Relaxed structures from a DFT study of O at the asymmetric 33.6° grain boundary (-2 -13 5)/(-3 -3 2) (Σ33) in bcc Mo

They can include metastable forms and reference structures, such as a clean host or a free molecule. Learned potentials proposed many of the starting structures, and made any amorphous part.

A form of the boundary (Mo280O8), relaxed in r2SCAN:
288
Lattice="10.4499 0 0.0043 0 13.3676 -0.0067 3.8108 5.4115 32.1092" pbc="T T T"
Mo 2.848 9.276 0.104
Mo 8.073 9.276 0.104
Mo 3.325 1.116 0.329
Mo 8.55 1.116 0.329
Mo 3.8 6.318 0.574
Mo 9.025 6.318 0.574
Mo 4.273 11.51 0.783
Mo 9.498 11.51 0.783
Mo 4.748 3.35 1.006
Mo 9.973 3.35 1.006
Mo 5.229 8.538 1.247
Mo 10.454 8.538 1.247
Mo 0.483 0.375 1.454
Mo 5.708 0.375 1.454
Mo 0.942 5.572 1.683
Mo 6.167 5.572 1.683
Mo 1.427 10.761 1.908
Mo 6.652 10.761 1.908
Mo 1.901 2.608 2.129
Mo 7.126 2.608 2.129
Mo 2.367 7.789 2.355
Mo 7.592 7.789 2.355
Mo 2.856 12.995 2.572
Mo 8.081 12.995 2.572
Mo 3.321 4.832 2.808
Mo 8.546 4.832 2.808
Mo 3.802 10.011 3.006
Mo 9.027 10.011 3.006
Mo 4.266 1.86 3.226
Mo 9.491 1.86 3.226
Mo 4.744 7.046 3.51
Mo 9.969 7.046 3.51
Mo 5.235 12.251 3.677
Mo 10.46 12.251 3.677
Mo 0.47 4.084 3.92
Mo 5.695 4.084 3.924
Mo 0.97 9.269 4.169
Mo 6.195 9.269 4.169
Mo 1.434 1.107 4.347
Mo 6.659 1.107 4.347
Mo 1.857 6.288 4.589
Mo 7.082 6.288 4.589
Mo 2.375 11.518 4.803
Mo 7.6 11.518 4.803
Mo 2.841 3.367 5.041
Mo 8.066 3.367 5.041
Mo 3.323 8.528 5.248
Mo 8.548 8.528 5.248
Mo 3.803 13.779 5.448
Mo 9.028 13.779 5.448
Mo 4.26 5.515 5.718
Mo 9.485 5.515 5.718
Mo 4.757 10.788 5.815
Mo 9.982 10.788 5.815
Mo 5.216 2.619 6.111
Mo 10.441 2.619 6.111
Mo 5.618 7.901 6.481
Mo 10.843 7.901 6.481
Mo 0.952 12.965 6.591
Mo 6.177 12.965 6.591
Mo 1.393 4.688 6.92
Mo 6.618 4.688 6.92
Mo 2.126 9.969 7.122
Mo 7.351 9.969 7.122
Mo 2.418 1.921 7.213
Mo 7.643 1.921 7.213
Mo 2.683 6.942 7.325
Mo 7.908 6.942 7.325
Mo 3.313 12.397 7.618
Mo 8.538 12.397 7.618
Mo 5.057 1.442 8.386
Mo 10.282 1.442 8.386
Mo 5.222 10.582 8.434
Mo 10.447 10.582 8.434
Mo 5.192 6.166 8.455
Mo 10.417 6.166 8.455
O 5.22 12.731 8.521
O 10.445 12.731 8.521
Mo 3.86 3.863 8.743
Mo 9.085 3.863 8.743
Mo 3.934 8.406 9.071
Mo 9.159 8.406 9.071
O 2.645 12.717 9.598
O 7.87 12.717 9.598
Mo 2.4 6.004 9.72
Mo 7.625 6.003 9.72
Mo 2.434 14.862 9.735
Mo 7.659 14.862 9.735
Mo 2.541 10.575 9.781
Mo 7.766 10.575 9.781
Mo 6.213 3.767 10.167
Mo 11.438 3.767 10.167
Mo 6.301 8.319 10.241
Mo 11.526 8.319 10.241
Mo 6.01 12.708 10.498
Mo 11.235 12.708 10.498
Mo 4.784 6.041 11.018
Mo 10.009 6.041 11.018
Mo 4.784 15.011 11.04
Mo 10.009 15.011 11.04
Mo 4.834 10.473 11.135
Mo 10.059 10.473 11.135
Mo 3.338 3.8 11.601
Mo 8.563 3.8 11.601
Mo 3.368 8.26 11.693
Mo 8.593 8.26 11.693
Mo 3.307 12.733 11.686
Mo 8.532 12.733 11.686
Mo 1.922 6.025 12.328
Mo 7.147 6.025 12.328
Mo 1.931 10.488 12.409
Mo 7.156 10.488 12.409
Mo 1.908 14.968 12.364
Mo 7.133 14.968 12.364
Mo 5.72 3.816 12.985
Mo 10.945 3.816 12.985
Mo 5.739 8.254 13.027
Mo 10.964 8.254 13.027
Mo 5.703 12.746 13.069
Mo 10.928 12.746 13.069
Mo 4.303 6.018 13.674
Mo 9.528 6.018 13.674
Mo 4.284 10.504 13.732
Mo 9.509 10.504 13.732
Mo 4.271 14.964 13.701
Mo 9.496 14.964 13.701
Mo 2.869 3.812 14.352
Mo 8.094 3.812 14.352
Mo 2.878 8.251 14.373
Mo 8.103 8.251 14.373
Mo 2.86 12.738 14.402
Mo 8.085 12.738 14.402
Mo 6.678 6.025 15.026
Mo 11.903 6.025 15.026
Mo 6.657 10.501 15.068
Mo 11.882 10.501 15.068
Mo 6.654 14.965 15.056
Mo 11.879 14.965 15.056
Mo 5.244 3.805 15.705
Mo 10.469 3.805 15.705
Mo 5.244 8.259 15.705
Mo 10.469 8.259 15.705
Mo 5.224 12.738 15.743
Mo 10.449 12.738 15.743
Mo 3.825 6.025 16.368
Mo 9.05 6.025 16.368
Mo 3.805 10.504 16.406
Mo 9.03 10.504 16.406
Mo 3.805 14.957 16.405
Mo 9.03 14.957 16.405
Mo 2.392 8.262 17.043
Mo 7.616 8.262 17.043
Mo 2.395 3.798 17.054
Mo 7.62 3.798 17.054
Mo 2.371 12.738 17.084
Mo 7.596 12.738 17.084
Mo 6.189 6.025 17.708
Mo 11.413 6.025 17.708
Mo 6.171 10.512 17.737
Mo 11.396 10.512 17.737
Mo 6.18 14.951 17.758
Mo 11.405 14.951 17.758
Mo 4.778 3.799 18.41
Mo 10.003 3.799 18.41
Mo 4.765 8.259 18.379
Mo 9.99 8.259 18.379
Mo 4.746 12.745 18.436
Mo 9.971 12.745 18.436
Mo 3.346 6.017 19.042
Mo 8.571 6.017 19.042
Mo 3.31 10.509 19.083
Mo 8.535 10.509 19.083
Mo 3.329 14.947 19.125
Mo 8.554 14.947 19.125
Mo 7.141 3.795 19.747
Mo 12.366 3.795 19.747
Mo 7.118 8.275 19.701
Mo 12.343 8.275 19.701
Mo 7.127 12.738 19.782
Mo 12.352 12.738 19.782
Mo 5.742 6.03 20.424
Mo 10.967 6.03 20.424
Mo 5.681 10.503 20.417
Mo 10.906 10.503 20.417
Mo 5.711 14.963 20.51
Mo 10.936 14.963 20.51
Mo 4.215 8.29 20.975
Mo 9.44 8.29 20.975
Mo 4.265 3.752 21.07
Mo 9.489 3.752 21.07
Mo 4.265 12.722 21.093
Mo 9.49 12.722 21.093
Mo 3.039 6.055 21.612
Mo 8.264 6.055 21.612
Mo 2.748 10.444 21.869
Mo 7.973 10.444 21.87
Mo 2.836 14.996 21.943
Mo 8.061 14.996 21.943
Mo 6.508 8.188 22.33
Mo 11.733 8.188 22.33
Mo 6.615 3.901 22.376
Mo 11.84 3.901 22.376
Mo 6.649 12.759 22.39
Mo 11.874 12.759 22.39
O 6.404 6.046 22.512
O 11.629 6.046 22.512
Mo 5.115 10.357 23.04
Mo 10.34 10.357 23.04
Mo 5.189 14.9 23.367
Mo 10.413 14.9 23.367
O 3.829 6.032 23.59
O 9.053 6.032 23.59
Mo 3.827 8.181 23.676
Mo 9.052 8.181 23.676
Mo 3.857 12.597 23.656
Mo 9.081 12.597 23.656
Mo 3.992 17.321 23.724
Mo 9.217 17.321 23.724
Mo 5.736 6.366 24.492
Mo 10.961 6.366 24.492
Mo 6.366 11.821 24.786
Mo 11.591 11.821 24.786
Mo 6.631 16.842 24.897
Mo 11.856 16.842 24.897
Mo 6.923 8.794 24.988
Mo 12.148 8.794 24.988
Mo 7.656 14.075 25.19
Mo 12.881 14.075 25.19
Mo 8.097 5.798 25.519
Mo 13.322 5.798 25.519
Mo 3.431 10.862 25.63
Mo 8.656 10.862 25.63
Mo 3.833 16.144 25.999
Mo 9.058 16.144 25.999
Mo 4.291 7.975 26.296
Mo 9.516 7.975 26.296
Mo 4.789 13.248 26.393
Mo 10.014 13.248 26.393
Mo 5.246 4.984 26.662
Mo 10.471 4.984 26.662
Mo 5.726 10.235 26.862
Mo 10.951 10.235 26.862
Mo 6.208 15.396 27.069
Mo 11.433 15.396 27.069
Mo 6.674 7.245 27.307
Mo 11.899 7.245 27.307
Mo 7.192 12.475 27.522
Mo 12.417 12.475 27.522
Mo 7.615 17.656 27.763
Mo 12.84 17.656 27.763
Mo 8.079 9.494 27.941
Mo 13.304 9.494 27.941
Mo 3.354 14.679 28.186
Mo 8.579 14.679 28.186
Mo 3.814 6.512 28.434
Mo 9.039 6.512 28.434
Mo 4.305 11.717 28.601
Mo 9.53 11.717 28.601
Mo 4.783 16.903 28.884
Mo 10.008 16.903 28.884
Mo 5.247 8.752 29.105
Mo 10.472 8.752 29.105
Mo 5.728 13.931 29.303
Mo 10.953 13.931 29.303
Mo 6.193 5.768 29.538
Mo 11.418 5.768 29.538
Mo 6.682 10.974 29.755
Mo 11.907 10.974 29.755
Mo 7.148 16.155 29.981
Mo 12.373 16.155 29.981
Mo 7.622 8.002 30.202
Mo 12.846 8.002 30.202
Mo 8.107 13.191 30.427
Mo 13.331 13.191 30.427
Mo 8.566 18.388 30.657
Mo 13.791 18.388 30.657
Mo 3.82 10.225 30.864
Mo 9.045 10.225 30.864
Mo 4.301 15.413 31.105
Mo 9.526 15.413 31.105
Mo 4.776 7.253 31.328
Mo 10.001 7.253 31.328
Mo 5.249 12.445 31.537
Mo 10.474 12.445 31.537
Mo 5.724 17.647 31.781
Mo 10.949 17.647 31.781
Mo 6.201 9.487 32.007
Mo 11.426 9.487 32.007

A form of the boundary (Mo280O8), relaxed in r2SCAN:
288
Lattice="10.4499 0 0.0116 0 13.3676 -0.004 3.7797 5.8612 32.1357" pbc="T T T"
Mo 2.847 9.28 0.104
Mo 8.066 9.277 0.092
Mo 3.325 1.115 0.331
Mo 8.555 1.115 0.338
Mo 3.801 6.318 0.577
Mo 9.024 6.317 0.57
Mo 4.269 11.513 0.784
Mo 9.498 11.509 0.778
Mo 4.754 3.348 1.013
Mo 9.975 3.346 1.005
Mo 5.222 8.541 1.241
Mo 10.454 8.54 1.239
Mo 0.482 0.372 1.458
Mo 5.707 0.374 1.454
Mo 0.944 5.574 1.685
Mo 6.167 5.569 1.683
Mo 1.426 10.771 1.917
Mo 6.642 10.763 1.897
Mo 1.897 2.608 2.128
Mo 7.128 2.602 2.137
Mo 7.588 7.78 2.339
Mo 2.368 7.796 2.355
Mo 2.854 13.003 2.58
Mo 8.084 12.992 2.575
Mo 3.325 4.836 2.815
Mo 8.547 4.82 2.807
Mo 3.792 10.018 3.008
Mo 9.021 9.999 2.972
Mo 4.271 1.861 3.227
Mo 9.487 1.838 3.254
Mo 4.738 7.046 3.51
Mo 9.973 7.04 3.497
Mo 5.227 12.259 3.686
Mo 10.446 12.254 3.681
Mo 0.471 4.099 3.922
Mo 5.701 4.088 3.932
Mo 6.175 9.265 4.149
Mo 0.965 9.28 4.162
Mo 1.417 1.112 4.358
Mo 6.675 1.085 4.361
Mo 1.858 6.299 4.596
Mo 7.079 6.28 4.589
Mo 7.558 11.488 4.747
Mo 2.354 11.545 4.84
Mo 2.843 3.384 5.027
Mo 8.067 3.371 5.045
Mo 3.312 8.544 5.24
Mo 8.544 8.505 5.194
Mo 8.987 13.706 5.546
Mo 3.846 13.783 5.45
Mo 4.258 5.516 5.744
Mo 9.486 5.516 5.725
Mo 4.724 10.815 5.841
Mo 9.888 10.752 5.775
Mo 5.237 2.626 6.099
Mo 10.432 2.633 6.07
Mo 5.631 7.913 6.433
Mo 10.855 7.928 6.449
Mo 6.214 12.989 6.649
Mo 1.022 13.076 6.627
Mo 1.363 4.707 6.972
Mo 6.587 4.688 6.994
Mo 7.361 9.844 7.034
Mo 2.504 1.976 7.148
Mo 2.154 10.007 7.138
Mo 7.707 1.872 7.153
O 9.686 12.247 7.203
Mo 2.7 7.001 7.338
Mo 7.926 6.973 7.318
Mo 3.23 12.508 7.692
O 7.227 11.684 8.039
Mo 5.131 1.671 8.449
Mo 10.464 10.715 8.413
Mo 5.231 10.813 8.434
Mo 10.373 1.857 8.469
Mo 5.196 6.324 8.469
Mo 10.427 6.324 8.466
O 5.141 12.975 8.545
Mo 3.836 4.042 8.785
Mo 9.037 4.095 8.751
Mo 8.928 13.055 8.977
Mo 3.922 8.588 9.068
Mo 9.151 8.578 9.06
Mo 7.578 1.864 9.743
Mo 2.39 6.203 9.749
Mo 7.608 6.23 9.748
O 2.702 12.931 9.681
Mo 2.42 15.111 9.722
Mo 7.689 10.716 9.797
Mo 2.489 10.772 9.783
Mo 6.166 4.031 10.265
Mo 11.42 4.005 10.274
Mo 6.261 8.521 10.272
Mo 11.504 8.508 10.277
Mo 11.217 12.943 10.348
Mo 6.134 12.977 10.461
Mo 9.994 6.255 11.044
Mo 9.963 15.208 11.029
Mo 4.766 6.262 11.051
Mo 4.823 10.693 11.126
Mo 10.001 10.743 11.06
Mo 4.76 15.241 11.074
Mo 3.329 4.024 11.654
Mo 8.56 4.048 11.661
Mo 3.358 8.483 11.697
Mo 8.599 8.483 11.707
Mo 3.376 12.95 11.689
Mo 8.502 12.978 11.723
Mo 1.913 6.255 12.368
Mo 7.138 6.26 12.367
Mo 1.911 10.716 12.398
Mo 7.152 10.715 12.408
Mo 1.896 15.179 12.362
Mo 7.129 15.203 12.384
Mo 5.708 4.044 13.026
Mo 10.94 4.037 13.014
Mo 5.732 8.484 13.039
Mo 10.952 8.494 13.024
Mo 10.936 12.964 13.027
Mo 5.694 12.97 13.057
Mo 4.292 6.252 13.705
Mo 9.52 6.254 13.703
Mo 4.281 10.721 13.734
Mo 9.51 10.731 13.726
Mo 4.269 15.187 13.724
Mo 9.501 15.187 13.711
Mo 2.86 4.032 14.375
Mo 8.09 4.042 14.373
Mo 2.872 8.486 14.389
Mo 8.095 8.487 14.388
Mo 2.85 12.956 14.39
Mo 8.085 12.957 14.396
Mo 11.892 6.261 15.047
Mo 6.667 6.259 15.051
Mo 6.651 10.73 15.073
Mo 11.879 10.727 15.065
Mo 6.65 15.185 15.064
Mo 11.875 15.184 15.056
Mo 5.236 4.034 15.728
Mo 10.466 4.04 15.725
Mo 5.234 8.492 15.728
Mo 10.469 8.489 15.723
Mo 5.224 12.958 15.738
Mo 10.451 12.961 15.74
Mo 3.814 6.258 16.394
Mo 9.041 6.262 16.395
Mo 3.797 10.73 16.411
Mo 9.031 10.727 16.405
Mo 3.799 15.179 16.409
Mo 9.029 15.186 16.405
Mo 2.39 4.035 17.077
Mo 7.616 4.034 17.069
Mo 2.386 8.493 17.068
Mo 7.614 8.489 17.06
Mo 2.373 12.959 17.086
Mo 7.598 12.96 17.082
Mo 6.18 6.263 17.737
Mo 11.415 6.263 17.743
Mo 6.17 10.732 17.745
Mo 11.393 10.733 17.744
Mo 6.176 15.178 17.76
Mo 11.405 15.187 17.759
Mo 4.765 4.032 18.422
Mo 9.996 4.032 18.409
Mo 4.755 8.488 18.407
Mo 9.984 8.498 18.4
Mo 4.745 12.965 18.43
Mo 9.974 12.967 18.428
Mo 8.571 6.249 19.076
Mo 3.329 6.255 19.106
Mo 3.313 10.726 19.109
Mo 8.533 10.735 19.094
Mo 3.326 15.182 19.119
Mo 8.557 15.175 19.107
Mo 7.137 4.016 19.749
Mo 7.114 8.504 19.725
Mo 12.354 8.503 19.735
Mo 12.37 4.04 19.771
Mo 7.127 12.96 19.766
Mo 12.352 12.964 19.766
Mo 5.763 6.241 20.41
Mo 10.889 6.27 20.445
Mo 5.666 10.736 20.426
Mo 10.907 10.736 20.436
Mo 5.705 15.172 20.472
Mo 10.936 15.195 20.479
Mo 9.442 8.526 21.007
Mo 4.302 4.011 21.105
Mo 9.505 3.978 21.059
Mo 4.264 8.476 21.073
Mo 4.271 12.964 21.089
Mo 9.499 12.958 21.082
Mo 8.132 6.242 21.672
Mo 3.048 6.276 21.785
Mo 2.761 10.711 21.856
Mo 8.004 10.698 21.861
Mo 2.845 15.215 21.859
Mo 8.099 15.188 21.869
Mo 6.576 8.504 22.336
Mo 11.845 4.108 22.411
Mo 11.776 8.447 22.351
Mo 6.658 12.99 22.385
Mo 11.875 13.017 22.384
Mo 6.687 17.356 22.39
O 11.563 6.288 22.452
Mo 5.114 10.641 23.073
Mo 10.343 10.631 23.065
Mo 5.338 6.165 23.156
Mo 10.429 15.177 23.348
Mo 5.228 15.124 23.382
O 9.125 6.245 23.588
Mo 9.034 8.407 23.699
Mo 3.802 8.504 23.72
Mo 3.838 12.895 23.668
Mo 9.069 12.895 23.664
Mo 3.892 17.362 23.665
Mo 9.135 17.548 23.684
O 7.039 7.535 24.095
Mo 11.035 6.712 24.441
Mo 6.34 12.247 24.815
Mo 11.565 12.218 24.795
O 4.579 6.973 24.931
Mo 12.111 9.212 24.995
Mo 11.761 17.244 24.985
Mo 6.558 17.348 24.981
Mo 6.904 9.375 25.099
Mo 7.678 14.531 25.14
Mo 12.903 14.512 25.161
Mo 13.243 6.143 25.506
Mo 8.051 6.231 25.484
Mo 3.411 11.291 25.684
Mo 8.634 11.306 25.7
Mo 9.028 16.593 26.035
Mo 3.833 16.586 26.063
Mo 9.542 8.404 26.292
Mo 4.377 8.468 26.358
Mo 4.78 13.703 26.408
Mo 10.007 13.703 26.389
Mo 5.278 5.513 26.587
Mo 10.419 5.436 26.683
Mo 5.721 10.714 26.939
Mo 10.953 10.675 26.893
Mo 6.198 15.848 27.088
Mo 11.422 15.835 27.106
Mo 11.911 7.674 27.293
Mo 6.707 7.732 27.386
Mo 7.186 12.939 27.544
Mo 12.407 12.921 27.537
Mo 7.591 18.134 27.772
Mo 12.848 18.108 27.775
Mo 13.3 9.939 27.971
Mo 8.091 9.955 27.985
Mo 3.344 15.121 28.2
Mo 8.564 15.132 28.201
Mo 9.039 6.96 28.448
Mo 3.819 6.965 28.452
Mo 4.292 12.179 28.637
Mo 9.527 12.173 28.623
Mo 4.778 17.381 28.88
Mo 9.994 17.359 28.906
Mo 10.473 9.201 29.126
Mo 5.244 9.221 29.161
Mo 5.719 14.399 29.326
Mo 10.94 14.383 29.318
Mo 6.181 6.227 29.558
Mo 11.412 6.216 29.553
Mo 6.678 11.439 29.794
Mo 11.897 11.424 29.779
Mo 7.137 16.618 29.997
Mo 12.368 16.612 30.005
Mo 12.839 8.449 30.216
Mo 7.624 8.456 30.236
Mo 13.322 13.645 30.448
Mo 8.098 13.65 30.451
Mo 8.558 18.845 30.679
Mo 13.784 18.847 30.676
Mo 3.812 10.679 30.894
Mo 9.043 10.678 30.892
Mo 4.29 15.873 31.129
Mo 9.511 15.871 31.12
Mo 9.996 7.706 31.349
Mo 4.767 7.711 31.355
Mo 5.241 12.902 31.563
Mo 10.464 12.901 31.557
Mo 5.71 18.104 31.796
Mo 10.94 18.104 31.802
Mo 6.2 9.942 32.041
Mo 11.418 9.939 32.029
